Relaxed structures from a DFT study of interstitial N at the coincidence interface of B20 CoSi(001) with Ti(0001)

They can include metastable forms and reference structures, such as a clean host or a free molecule. Learned potentials proposed many of the starting structures, and made any amorphous part.

A slab (Co72NSi72Ti60, net moment 19.2 μB), relaxed in r2SCAN with the first 39 atoms held:
205
Lattice="8.7644 0 0 -4.3822 13.1466 0 0 0 33.56" pbc="T T F"
Ti 4.428 11.947 12.849
Ti 0.111 4.222 12.916
Ti 4.551 6.603 12.919
Ti 4.497 1.356 13.08
Ti 0.084 9.249 13.068
Ti 2.911 4.484 13.382
Ti -1.334 6.698 13.352
Ti -2.708 9.281 13.414
Ti 7.466 1.507 13.534
Ti 1.796 1.921 13.504
Ti 6.134 4.07 13.548
Ti 3.014 9.566 13.54
Ti 1.827 7.018 13.574
Ti 1.752 12.111 13.559
Ti -1.797 12.254 13.624
Si -0.18 3.221 15.232
Si 4.22 3.202 15.201
Co 0.727 5.451 15.152
Co 5.112 5.558 15.16
Si 4.209 7.787 15.181
Co 0.829 9.996 15.248
Co 0.681 0.978 15.3
Co 5.21 1.097 15.277
Si -0.12 7.792 15.267
Co 5.079 10.062 15.31
Si 4.046 12.08 15.295
Si -0.081 12.095 15.434
Si 2.914 1.052 15.899
Si -1.48 5.448 15.858
Si 2.891 5.506 15.888
Si -1.456 9.915 15.897
Co 2.01 3.299 16.046
Co -2.36 7.752 16.024
Co 6.377 3.297 16.123
Co 2.012 7.764 16.122
Si 7.277 1.048 16.164
Si 2.903 9.891 16.159
Co -2.349 12.098 16.213
Co 1.991 12.1 16.318
N -2.92 9.322 6.269
Ti -0.042 0.444 6.54
Ti 1.359 3.122 6.51
Ti 0.027 5.623 6.508
Ti 5.71 5.699 6.523
Ti 4.296 8.258 6.453
Ti 1.347 8.405 6.456
Ti -3.02 11.198 6.466
Ti 5.724 0.508 6.559
Ti 4.421 2.986 6.56
Ti 0.075 10.942 6.614
Ti -1.305 8.396 6.745
Ti 7.383 3.202 6.84
Ti 2.998 5.768 6.849
Ti 3.029 0.577 6.862
Ti 2.95 11.14 6.912
Ti -1.456 6.42 8.634
Ti -3.1 9.44 8.621
Ti 7.293 1.195 8.688
Ti 1.282 1.512 8.709
Ti 2.93 3.791 8.665
Ti 5.651 4.144 8.731
Ti 1.264 6.819 8.667
Ti 2.905 9.073 8.688
Ti -1.469 11.737 8.739
Ti 1.239 12.083 8.784
Ti 0.205 4.185 8.986
Ti 4.6 6.822 8.975
Ti 0.181 9.482 9.036
Ti 4.569 12.06 9.033
Ti 4.565 1.55 9.068
Ti 2.836 5.7 10.821
Ti 7.212 3.019 10.928
Ti -1.587 8.269 10.884
Ti 2.757 10.916 10.911
Ti 2.803 0.408 11.009
Ti 1.847 3.097 11.081
Ti 6.257 5.621 11.087
Ti 0.201 6.154 11.113
Ti 1.825 8.338 11.119
Ti 4.48 8.742 11.142
Ti -2.559 10.9 11.123
Ti 6.258 0.421 11.161
Ti 0.173 0.889 11.161
Ti 4.5 3.494 11.229
Ti 0.093 11.409 11.281
Co 4.208 6.796 17.34
Co -0.154 2.401 17.425
Co 4.192 2.367 17.384
Si 0.703 4.636 17.39
Si 5.064 4.642 17.401
Co -0.189 6.769 17.355
Si 5.096 9.034 17.445
Si 0.698 0.237 17.53
Si 5.06 0.258 17.549
Si 0.687 9.017 17.477
Co -0.199 11.128 17.488
Co 4.213 11.191 17.508
Si 2.066 2.447 18.241
Si 2.067 6.809 18.227
Si 6.438 6.814 18.188
Si 6.437 2.446 18.282
Co -1.436 4.573 18.285
Co 2.941 4.586 18.274
Co -1.45 8.947 18.324
Co 2.947 8.952 18.348
Si -2.323 11.183 18.319
Co 2.942 0.197 18.366
Co 7.321 0.208 18.408
Si 2.069 11.192 18.373
Co 0.75 1.142 19.632
Co 5.108 1.139 19.64
Si 4.243 3.277 19.64
Co 0.737 5.499 19.564
Co 5.124 5.505 19.559
Si -0.135 7.626 19.634
Si 4.262 7.631 19.637
Co 0.733 9.862 19.634
Co 5.121 9.866 19.631
Si -0.129 3.277 19.65
Si -0.137 12.022 19.704
Si 4.259 12.029 19.71
Si -1.502 5.456 20.439
Si 2.884 5.456 20.438
Si 2.875 1.081 20.496
Si 7.258 1.084 20.508
Co 2.016 3.325 20.513
Co 6.388 3.322 20.516
Co -2.372 7.679 20.507
Co 2.007 7.679 20.508
Si -1.5 9.817 20.483
Si 2.885 9.818 20.498
Co -2.369 12.074 20.552
Co 2.006 12.076 20.566
Co -0.184 2.405 21.804
Co 4.194 2.406 21.805
Si 0.689 4.639 21.837
Si 5.069 4.639 21.837
Co -0.187 6.766 21.791
Co 4.198 6.766 21.788
Co -0.19 11.145 21.825
Co 4.196 11.149 21.826
Si 0.689 0.256 21.87
Si 5.065 0.257 21.874
Si 0.689 9 21.859
Si 5.074 9.001 21.858
Co 2.926 0.208 22.736
Co 7.311 0.209 22.737
Si 2.055 2.451 22.665
Si 6.437 2.452 22.667
Co -1.452 4.589 22.711
Co 2.929 4.589 22.711
Si 2.06 6.819 22.654
Si 6.441 6.819 22.654
Co -1.455 8.961 22.727
Co 2.928 8.96 22.728
Si -2.323 11.203 22.682
Si 2.059 11.203 22.686
Co 0.747 1.137 24.005
Co 5.128 1.137 24.005
Co 0.745 5.514 23.989
Co 5.128 5.514 23.989
Co 0.746 9.89 24.005
Co 5.129 9.891 24.004
Si -0.145 3.275 24.066
Si 4.237 3.275 24.067
Si -0.143 7.646 24.064
Si 4.24 7.646 24.064
Si -0.144 12.034 24.079
Si 4.239 12.035 24.079
Si 2.87 1.07 24.889
Si 7.253 1.07 24.89
Co 1.99 3.299 24.891
Co 6.372 3.299 24.891
Si -1.511 5.449 24.876
Si 2.871 5.45 24.876
Co -2.392 7.674 24.889
Co 1.99 7.674 24.889
Si -1.51 9.828 24.888
Si 2.873 9.828 24.888
Co -2.392 12.058 24.901
Co 1.99 12.058 24.901
Co -0.151 2.366 26.171
Co 4.231 2.367 26.171
Co -0.15 6.743 26.166
Co 4.232 6.743 26.166
Co -0.15 11.125 26.178
Co 4.232 11.125 26.177
Si 0.72 0.219 26.438
Si 5.102 0.219 26.438
Si 0.721 4.6 26.432
Si 5.103 4.6 26.431
Si 0.722 8.977 26.435
Si 5.104 8.977 26.434
Co 2.908 0.158 27.013
Co 7.29 0.158 27.013
Co -1.473 4.541 27.005
Co 2.909 4.541 27.005
Co -1.473 8.918 27.01
Co 2.91 8.918 27.01
Si 2.089 2.368 27.055
Si 6.471 2.368 27.055
Si 2.09 6.746 27.051
Si 6.472 6.746 27.051
Si -2.292 11.127 27.061
Si 2.09 11.127 27.061

A slab (Co72NSi72Ti60, net moment 21.3 μB), relaxed in r2SCAN with the first 39 atoms held:
205
Lattice="8.7644 0 0 -4.3822 13.1466 0 0 0 33.56" pbc="T T F"
Ti 4.428 11.947 12.849
Ti 0.111 4.222 12.916
Ti 4.551 6.603 12.919
Ti 4.497 1.356 13.08
Ti 0.084 9.249 13.068
Ti 2.911 4.484 13.382
Ti -1.334 6.698 13.352
Ti -2.708 9.281 13.414
Ti 7.466 1.507 13.534
Ti 1.796 1.921 13.504
Ti 6.134 4.07 13.548
Ti 3.014 9.566 13.54
Ti 1.827 7.018 13.574
Ti 1.752 12.111 13.559
Ti -1.797 12.254 13.624
Si -0.18 3.221 15.232
Si 4.22 3.202 15.201
Co 0.727 5.451 15.152
Co 5.112 5.558 15.16
Si 4.209 7.787 15.181
Co 0.829 9.996 15.248
Co 0.681 0.978 15.3
Co 5.21 1.097 15.277
Si -0.12 7.792 15.267
Co 5.079 10.062 15.31
Si 4.046 12.08 15.295
Si -0.081 12.095 15.434
Si 2.914 1.052 15.899
Si -1.48 5.448 15.858
Si 2.891 5.506 15.888
Si -1.456 9.915 15.897
Co 2.01 3.299 16.046
Co -2.36 7.752 16.024
Co 6.377 3.297 16.123
Co 2.012 7.764 16.122
Si 7.277 1.048 16.164
Si 2.903 9.891 16.159
Co -2.349 12.098 16.213
Co 1.991 12.1 16.318
Ti 5.705 0.488 6.543
Ti 4.42 2.981 6.549
Ti 1.332 3.1 6.509
Ti 0.042 5.629 6.518
Ti 5.709 5.73 6.497
Ti 4.403 8.274 6.533
Ti 1.312 8.389 6.521
Ti -3.072 11.028 6.548
Ti 0.016 0.372 6.561
Ti -0.003 10.908 6.577
Ti 2.994 0.576 6.846
Ti 7.379 3.213 6.823
Ti 2.995 5.841 6.833
Ti -1.396 8.485 6.836
Ti 2.965 11.115 6.866
Ti 2.92 3.811 8.638
Ti -1.468 6.446 8.613
Ti 7.282 1.193 8.662
Ti 1.274 1.52 8.724
Ti 5.652 4.148 8.717
Ti 1.263 6.803 8.694
Ti 2.906 9.078 8.658
Ti -3.114 9.43 8.713
Ti -1.492 11.729 8.71
Ti 1.233 12.059 8.757
Ti 4.55 1.541 9.048
Ti 0.185 4.184 8.986
Ti 4.593 6.81 8.978
Ti 0.168 9.466 9.049
Ti 4.539 12.064 9.054
Ti 2.836 5.693 10.828
Ti 7.203 3.01 10.928
Ti -1.583 8.261 10.911
Ti 2.74 10.909 10.919
Ti 2.796 0.409 11.01
Ti 6.25 0.414 11.147
Ti 1.844 3.098 11.074
Ti 6.258 5.614 11.08
Ti 0.2 6.151 11.116
Ti 1.827 8.332 11.124
Ti -2.557 10.914 11.138
Ti 0.166 0.893 11.168
Ti 4.496 3.491 11.218
Ti 4.47 8.742 11.162
Ti 0.086 11.412 11.271
Co 4.208 6.796 17.34
Co -0.153 2.4 17.425
Co 4.192 2.366 17.384
Si 0.703 4.636 17.39
Si 5.064 4.642 17.4
Co -0.188 6.77 17.355
Si 5.096 9.034 17.445
Si 0.698 0.236 17.53
Si 5.06 0.257 17.55
Si 0.688 9.017 17.478
Co -0.198 11.127 17.488
Co 4.213 11.191 17.509
Si 2.067 2.446 18.239
Si 2.067 6.81 18.227
Si 6.438 6.814 18.188
Si 6.438 2.444 18.281
Co -1.435 4.573 18.284
Co 2.941 4.586 18.273
Co -1.449 8.948 18.325
Co 2.947 8.952 18.349
Si -2.322 11.181 18.32
Co 2.943 0.194 18.367
Co 7.322 0.206 18.408
Si 2.069 11.191 18.375
Co 0.752 1.14 19.631
Co 5.11 1.136 19.64
Si -0.128 3.276 19.648
Si 4.244 3.275 19.637
Co 0.738 5.5 19.563
Co 5.124 5.505 19.558
Si -0.134 7.627 19.635
Si 4.262 7.632 19.637
Co 0.734 9.861 19.637
Co 5.122 9.865 19.633
Si -0.136 12.02 19.708
Si 4.26 12.027 19.712
Si -1.501 5.456 20.436
Si 2.885 5.457 20.436
Si 2.877 1.078 20.496
Si 7.258 1.082 20.507
Co 2.018 3.324 20.509
Co 6.39 3.321 20.513
Co -2.371 7.68 20.505
Co 2.007 7.681 20.509
Si -1.498 9.817 20.486
Si 2.884 9.817 20.501
Co -2.367 12.07 20.553
Co 2.007 12.072 20.569
Co -0.182 2.403 21.799
Co 4.198 2.402 21.802
Si 0.691 4.638 21.833
Si 5.07 4.638 21.831
Co -0.185 6.766 21.789
Co 4.198 6.768 21.788
Co -0.185 11.141 21.831
Co 4.194 11.146 21.827
Si 0.693 0.254 21.866
Si 5.067 0.251 21.877
Si 0.693 9.001 21.87
Si 5.076 9.001 21.859
Si 6.442 6.819 22.649
Co 2.933 0.2 22.739
Co 7.313 0.207 22.736
Si 2.062 2.449 22.658
Si 6.439 2.45 22.662
Co -1.451 4.59 22.705
Co 2.931 4.588 22.705
Si 2.06 6.819 22.653
Co -1.454 8.961 22.734
Co 2.927 8.961 22.738
Si -2.319 11.2 22.686
Si 2.056 11.202 22.702
Co 0.757 1.144 23.991
Co 5.136 1.132 24.008
Co 0.749 5.513 23.987
Co 5.128 5.51 23.981
Co 0.747 9.884 24.039
Co 5.126 9.891 24.005
Si -0.138 3.278 24.056
Si 4.241 3.272 24.059
Si -0.148 7.635 24.057
Si 4.24 7.643 24.059
Si -0.139 12.025 24.104
Si 4.247 12.041 24.067
Si 2.879 1.063 24.889
Si 7.263 1.082 24.878
Co 1.996 3.293 24.881
Co 6.378 3.303 24.875
Si -1.511 5.448 24.868
Si 2.872 5.44 24.869
Co -2.397 7.663 24.885
Co 1.984 7.675 24.898
Si -1.514 9.83 24.903
Si 2.876 9.832 24.902
Co -2.39 12.06 24.892
Co 1.999 12.072 24.929
Co -0.138 2.376 26.159
Co 4.243 2.371 26.163
Co -0.151 6.734 26.177
Co 4.22 6.733 26.154
Co -0.153 11.102 26.232
Co 4.25 11.147 26.166
Si 0.756 0.242 26.43
Si 0.731 4.588 26.433
Si 5.11 4.597 26.425
Si 0.645 8.877 26.434
Si 5.072 8.981 26.396
Si 5.136 0.248 26.492
Co 2.932 0.164 27.012
Co 7.345 0.248 27.03
Si 2.101 2.365 27.047
Si 6.473 2.399 27.043
Co -1.464 4.543 26.994
Co 2.92 4.523 26.993
Si 6.451 6.714 27.046
Co -1.553 8.896 27.016
Co 2.938 8.859 27.037
Si 2.086 6.688 27.057
Si -2.319 11.145 27.078
Si 2.261 11.318 27.162
N 1.324 9.971 27.637

A slab (Co72NSi72Ti60, net moment 17.9 μB), relaxed in r2SCAN with the first 39 atoms held:
205
Lattice="8.7644 0 0 -4.3822 13.1466 0 0 0 33.56" pbc="T T F"
Ti 4.428 11.947 12.849
Ti 0.111 4.222 12.916
Ti 4.551 6.603 12.919
Ti 4.497 1.356 13.08
Ti 0.084 9.249 13.068
Ti 2.911 4.484 13.382
Ti -1.334 6.698 13.352
Ti -2.708 9.281 13.414
Ti 7.466 1.507 13.534
Ti 1.796 1.921 13.504
Ti 6.134 4.07 13.548
Ti 3.014 9.566 13.54
Ti 1.827 7.018 13.574
Ti 1.752 12.111 13.559
Ti -1.797 12.254 13.624
Si -0.18 3.221 15.232
Si 4.22 3.202 15.201
Co 0.727 5.451 15.152
Co 5.112 5.558 15.16
Si 4.209 7.787 15.181
Co 0.829 9.996 15.248
Co 0.681 0.978 15.3
Co 5.21 1.097 15.277
Si -0.12 7.792 15.267
Co 5.079 10.062 15.31
Si 4.046 12.08 15.295
Si -0.081 12.095 15.434
Si 2.914 1.052 15.899
Si -1.48 5.448 15.858
Si 2.891 5.506 15.888
Si -1.456 9.915 15.897
Co 2.01 3.299 16.046
Co -2.36 7.752 16.024
Co 6.377 3.297 16.123
Co 2.012 7.764 16.122
Si 7.277 1.048 16.164
Si 2.903 9.891 16.159
Co -2.349 12.098 16.213
Co 1.991 12.1 16.318
N 4.324 6.641 5.787
Ti 5.849 5.701 6.361
Ti 4.404 8.416 6.411
Ti 1.339 3.078 6.498
Ti 0.051 5.637 6.508
Ti 0.007 0.382 6.559
Ti 5.709 0.486 6.553
Ti 4.409 2.966 6.571
Ti 1.308 8.394 6.572
Ti 0.006 10.907 6.59
Ti -3.039 11.076 6.556
Ti 2.902 5.743 6.681
Ti 7.386 3.192 6.807
Ti 3.003 0.559 6.857
Ti -1.379 8.493 6.87
Ti 2.965 11.123 6.857
Ti 2.917 3.808 8.647
Ti -1.468 6.438 8.61
Ti 7.285 1.199 8.669
Ti 1.278 1.515 8.722
Ti 5.656 4.168 8.686
Ti 1.276 6.802 8.704
Ti 2.922 9.088 8.661
Ti -3.124 9.427 8.705
Ti -1.478 11.722 8.727
Ti 1.245 12.06 8.765
Ti 0.191 4.189 8.967
Ti 4.612 6.826 8.999
Ti 4.556 1.542 9.053
Ti 0.176 9.466 9.057
Ti 4.543 12.062 9.053
Ti 2.842 5.699 10.846
Ti 7.206 3.016 10.923
Ti -1.587 8.258 10.902
Ti 2.746 10.912 10.921
Ti 2.8 0.411 11.011
Ti 6.253 0.419 11.149
Ti 1.843 3.101 11.072
Ti 6.255 5.615 11.062
Ti 0.201 6.148 11.115
Ti 1.825 8.332 11.127
Ti 4.469 8.738 11.148
Ti -2.555 10.915 11.142
Ti 0.167 0.893 11.167
Ti 4.498 3.495 11.215
Ti 0.089 11.412 11.276
Co 4.208 6.795 17.34
Co -0.154 2.401 17.425
Co 4.192 2.366 17.384
Si 0.703 4.636 17.39
Si 5.064 4.641 17.401
Co -0.188 6.769 17.355
Si 5.096 9.033 17.445
Si 0.698 0.237 17.53
Si 5.06 0.257 17.549
Si 0.688 9.016 17.477
Co -0.199 11.127 17.488
Co 4.213 11.191 17.508
Si 2.066 2.446 18.24
Si 2.067 6.809 18.227
Si 6.438 6.813 18.188
Si 6.437 2.445 18.282
Co -1.435 4.572 18.285
Co 2.941 4.585 18.274
Co -1.449 8.946 18.324
Co 2.948 8.951 18.348
Si -2.322 11.182 18.319
Co 2.942 0.196 18.366
Co 7.321 0.207 18.408
Si 2.07 11.191 18.373
Co 0.75 1.141 19.632
Co 5.109 1.138 19.64
Si 4.243 3.276 19.64
Co 0.737 5.498 19.564
Co 5.125 5.504 19.559
Si -0.134 7.625 19.634
Si 4.263 7.63 19.638
Co 0.734 9.861 19.634
Co 5.122 9.864 19.631
Si -0.128 3.276 19.65
Si -0.137 12.021 19.705
Si 4.26 12.028 19.71
Si -1.501 5.454 20.439
Si 2.885 5.455 20.438
Si 2.876 1.08 20.496
Si 7.258 1.083 20.508
Co 2.017 3.324 20.513
Co 6.389 3.32 20.516
Co -2.371 7.678 20.507
Co 2.008 7.678 20.508
Si -1.499 9.816 20.483
Si 2.886 9.816 20.498
Co -2.368 12.072 20.552
Co 2.007 12.075 20.566
Co -0.182 2.403 21.804
Co 4.195 2.404 21.805
Si 0.69 4.637 21.837
Si 5.07 4.637 21.837
Co -0.186 6.764 21.791
Co 4.199 6.764 21.789
Co -0.189 11.143 21.825
Co 4.197 11.147 21.826
Si 0.69 0.255 21.87
Si 5.066 0.255 21.874
Si 0.691 8.998 21.859
Si 5.076 8.999 21.858
Co 2.927 0.206 22.737
Co 7.312 0.207 22.737
Si 2.057 2.45 22.665
Si 6.438 2.45 22.667
Co -1.451 4.587 22.711
Co 2.93 4.588 22.712
Si 2.061 6.817 22.654
Si 6.443 6.817 22.654
Co -1.454 8.959 22.727
Co 2.929 8.959 22.728
Si -2.322 11.201 22.682
Si 2.06 11.201 22.686
Co 0.748 1.135 24.005
Co 5.13 1.135 24.005
Co 0.747 5.512 23.989
Co 5.129 5.511 23.989
Co 0.747 9.888 24.005
Co 5.13 9.889 24.004
Si -0.143 3.273 24.067
Si 4.238 3.273 24.067
Si -0.142 7.644 24.064
Si 4.241 7.644 24.064
Si -0.143 12.032 24.079
Si 4.24 12.033 24.079
Si 2.872 1.068 24.889
Si 7.254 1.068 24.89
Co 1.991 3.297 24.891
Co 6.374 3.296 24.891
Si -1.51 5.447 24.876
Si 2.873 5.448 24.876
Co -2.391 7.672 24.889
Co 1.992 7.672 24.889
Si -1.508 9.826 24.888
Si 2.875 9.825 24.888
Co -2.39 12.056 24.901
Co 1.991 12.056 24.901
Co -0.15 2.364 26.171
Co 4.233 2.364 26.171
Co -0.148 6.741 26.167
Co 4.234 6.741 26.166
Co -0.149 11.123 26.178
Co 4.234 11.123 26.177
Si 0.721 0.217 26.438
Si 5.103 0.217 26.438
Si 0.723 4.598 26.432
Si 5.105 4.598 26.431
Si 0.724 8.975 26.435
Si 5.106 8.975 26.434
Co 2.91 0.156 27.013
Co 7.292 0.155 27.013
Co -1.471 4.539 27.005
Co 2.911 4.539 27.005
Co -1.471 8.915 27.01
Co 2.912 8.915 27.01
Si 2.09 2.366 27.056
Si 6.473 2.366 27.056
Si 2.092 6.744 27.052
Si 6.474 6.743 27.051
Si -2.29 11.125 27.061
Si 2.092 11.124 27.061

A slab (Co72NSi72Ti60, net moment 18.2 μB), relaxed in r2SCAN with the first 39 atoms held:
205
Lattice="8.7644 0 0 -4.3822 13.1466 0 0 0 33.56" pbc="T T F"
Ti 4.428 11.947 12.849
Ti 0.111 4.222 12.916
Ti 4.551 6.603 12.919
Ti 4.497 1.356 13.08
Ti 0.084 9.249 13.068
Ti 2.911 4.484 13.382
Ti -1.334 6.698 13.352
Ti -2.708 9.281 13.414
Ti 7.466 1.507 13.534
Ti 1.796 1.921 13.504
Ti 6.134 4.07 13.548
Ti 3.014 9.566 13.54
Ti 1.827 7.018 13.574
Ti 1.752 12.111 13.559
Ti -1.797 12.254 13.624
Si -0.18 3.221 15.232
Si 4.22 3.202 15.201
Co 0.727 5.451 15.152
Co 5.112 5.558 15.16
Si 4.209 7.787 15.181
Co 0.829 9.996 15.248
Co 0.681 0.978 15.3
Co 5.21 1.097 15.277
Si -0.12 7.792 15.267
Co 5.079 10.062 15.31
Si 4.046 12.08 15.295
Si -0.081 12.095 15.434
Si 2.914 1.052 15.899
Si -1.48 5.448 15.858
Si 2.891 5.506 15.888
Si -1.456 9.915 15.897
Co 2.01 3.299 16.046
Co -2.36 7.752 16.024
Co 6.377 3.297 16.123
Co 2.012 7.764 16.122
Si 7.277 1.048 16.164
Si 2.903 9.891 16.159
Co -2.349 12.098 16.213
Co 1.991 12.1 16.318
N -2.849 12.804 5.631
Ti 0.02 0.448 6.419
Ti -2.993 11.098 6.416
Ti 5.701 0.474 6.542
Ti 4.425 2.977 6.546
Ti 1.328 3.142 6.539
Ti 0.047 5.636 6.518
Ti 5.702 5.72 6.502
Ti 4.414 8.278 6.533
Ti 1.321 8.36 6.513
Ti 0.012 10.87 6.618
Ti 2.901 0.469 6.738
Ti 7.373 3.246 6.831
Ti 2.997 5.854 6.842
Ti -1.381 8.474 6.867
Ti 2.949 11.11 6.908
Ti 2.924 3.818 8.645
Ti -1.471 6.429 8.617
Ti 7.274 1.192 8.652
Ti 1.263 1.54 8.72
Ti 5.641 4.144 8.724
Ti 1.254 6.799 8.704
Ti 2.904 9.058 8.663
Ti -3.13 9.452 8.697
Ti -1.467 11.69 8.747
Ti 1.226 12.07 8.777
Ti 4.538 1.54 9.029
Ti 0.187 4.188 8.997
Ti 4.603 6.817 8.979
Ti 4.578 12.094 9.018
Ti 0.189 9.461 9.073
Ti 2.841 5.696 10.83
Ti 7.208 3.01 10.925
Ti -1.585 8.266 10.898
Ti 2.76 10.914 10.892
Ti 2.798 0.408 11.001
Ti 6.251 0.421 11.145
Ti 1.848 3.096 11.077
Ti 6.261 5.613 11.085
Ti 0.204 6.158 11.123
Ti 1.837 8.337 11.133
Ti -2.561 10.912 11.139
Ti 0.165 0.893 11.157
Ti 4.5 3.487 11.219
Ti 4.475 8.741 11.165
Ti 0.095 11.413 11.287
Co 4.208 6.795 17.34
Co -0.154 2.401 17.425
Co 4.192 2.366 17.384
Si 0.703 4.636 17.39
Si 5.064 4.641 17.401
Co -0.188 6.769 17.355
Si 5.096 9.033 17.445
Si 0.698 0.237 17.53
Si 5.06 0.257 17.549
Si 0.688 9.016 17.477
Co -0.199 11.127 17.488
Co 4.213 11.191 17.508
Si 2.066 2.446 18.24
Si 2.067 6.809 18.227
Si 6.438 6.813 18.188
Si 6.437 2.445 18.282
Co -1.435 4.572 18.285
Co 2.941 4.585 18.274
Co -1.449 8.947 18.324
Co 2.948 8.952 18.348
Si -2.322 11.182 18.319
Co 2.942 0.196 18.366
Co 7.321 0.207 18.408
Si 2.07 11.191 18.373
Co 0.75 1.141 19.632
Co 5.109 1.138 19.64
Si 4.243 3.276 19.64
Co 0.737 5.498 19.564
Co 5.125 5.504 19.559
Si -0.135 7.625 19.634
Si 4.263 7.63 19.637
Co 0.734 9.861 19.634
Co 5.122 9.864 19.631
Si -0.128 3.276 19.65
Si -0.137 12.021 19.705
Si 4.26 12.028 19.71
Si -1.501 5.455 20.439
Si 2.885 5.455 20.438
Si 2.876 1.08 20.496
Si 7.258 1.083 20.508
Co 2.017 3.324 20.513
Co 6.389 3.32 20.516
Co -2.371 7.678 20.507
Co 2.008 7.678 20.508
Si -1.499 9.816 20.483
Si 2.886 9.816 20.498
Co -2.368 12.073 20.552
Co 2.007 12.075 20.566
Co -0.182 2.403 21.804
Co 4.195 2.404 21.805
Si 0.69 4.637 21.837
Si 5.07 4.637 21.837
Co -0.186 6.764 21.791
Co 4.199 6.765 21.788
Co -0.189 11.143 21.825
Co 4.197 11.147 21.826
Si 0.69 0.255 21.87
Si 5.066 0.255 21.874
Si 0.691 8.998 21.859
Si 5.076 9 21.858
Co 2.927 0.206 22.736
Co 7.312 0.207 22.737
Si 2.057 2.45 22.665
Si 6.438 2.45 22.667
Co -1.451 4.587 22.711
Co 2.93 4.588 22.712
Si 2.061 6.817 22.654
Si 6.443 6.817 22.654
Co -1.454 8.959 22.727
Co 2.929 8.959 22.728
Si -2.322 11.201 22.682
Si 2.06 11.201 22.686
Co 0.748 1.135 24.005
Co 5.13 1.135 24.005
Co 0.747 5.512 23.989
Co 5.129 5.512 23.989
Co 0.747 9.888 24.005
Co 5.13 9.889 24.004
Si -0.143 3.273 24.067
Si 4.238 3.273 24.067
Si -0.142 7.644 24.064
Si 4.241 7.644 24.064
Si -0.143 12.032 24.079
Si 4.24 12.033 24.079
Si 2.872 1.068 24.889
Si 7.254 1.068 24.89
Co 1.991 3.297 24.891
Co 6.374 3.297 24.891
Si -1.51 5.448 24.876
Si 2.873 5.448 24.876
Co -2.39 7.672 24.889
Co 1.992 7.672 24.889
Si -1.508 9.826 24.888
Si 2.875 9.826 24.888
Co -2.39 12.056 24.901
Co 1.991 12.056 24.901
Co -0.149 2.364 26.171
Co 4.233 2.365 26.171
Co -0.148 6.741 26.166
Co 4.234 6.741 26.166
Co -0.149 11.123 26.178
Co 4.234 11.123 26.177
Si 0.721 0.217 26.438
Si 5.103 0.217 26.438
Si 0.723 4.598 26.432
Si 5.105 4.598 26.431
Si 0.724 8.975 26.435
Si 5.106 8.975 26.434
Co 2.91 0.156 27.013
Co 7.292 0.155 27.013
Co -1.471 4.539 27.005
Co 2.911 4.539 27.005
Co -1.471 8.915 27.01
Co 2.912 8.915 27.01
Si 2.091 2.366 27.056
Si 6.473 2.366 27.056
Si 2.092 6.744 27.052
Si 6.474 6.743 27.051
Si -2.29 11.125 27.061
Si 2.092 11.124 27.061
